Relaxed crystal structures

Hf48PN15 (R-3), no spin, relaxed in r2SCAN:
{"group": "R-3", "cell": {"a": 11.163, "c": 31.259}, "sites": [["P", "3a", 0, 0, 0], ["N", "3b", 0, 0, 0.5], ["N", "9e", 0.5, 0, 0], ["N", "9d", 0.5, 0, 0.5], ["N", "6c", 0, 0, 0.2499], ["N", "18f", 0.4994, -0.0024, 0.2492], ["Hf", "18f", 0.1727, -0.0007, 0.1257], ["Hf", "18f", 0.6699, -0.0016, 0.1262], ["Hf", "18f", 0.1726, 0.5012, 0.1249], ["Hf", "18f", 0.6758, 0.5015, 0.1244], ["Hf", "18f", 0.1728, 0.0012, 0.6251], ["Hf", "18f", 0.6744, -0.0024, 0.6253], ["Hf", "18f", 0.1537, 0.4905, 0.62], ["Hf", "18f", 0.6763, 0.5016, 0.6248]]}
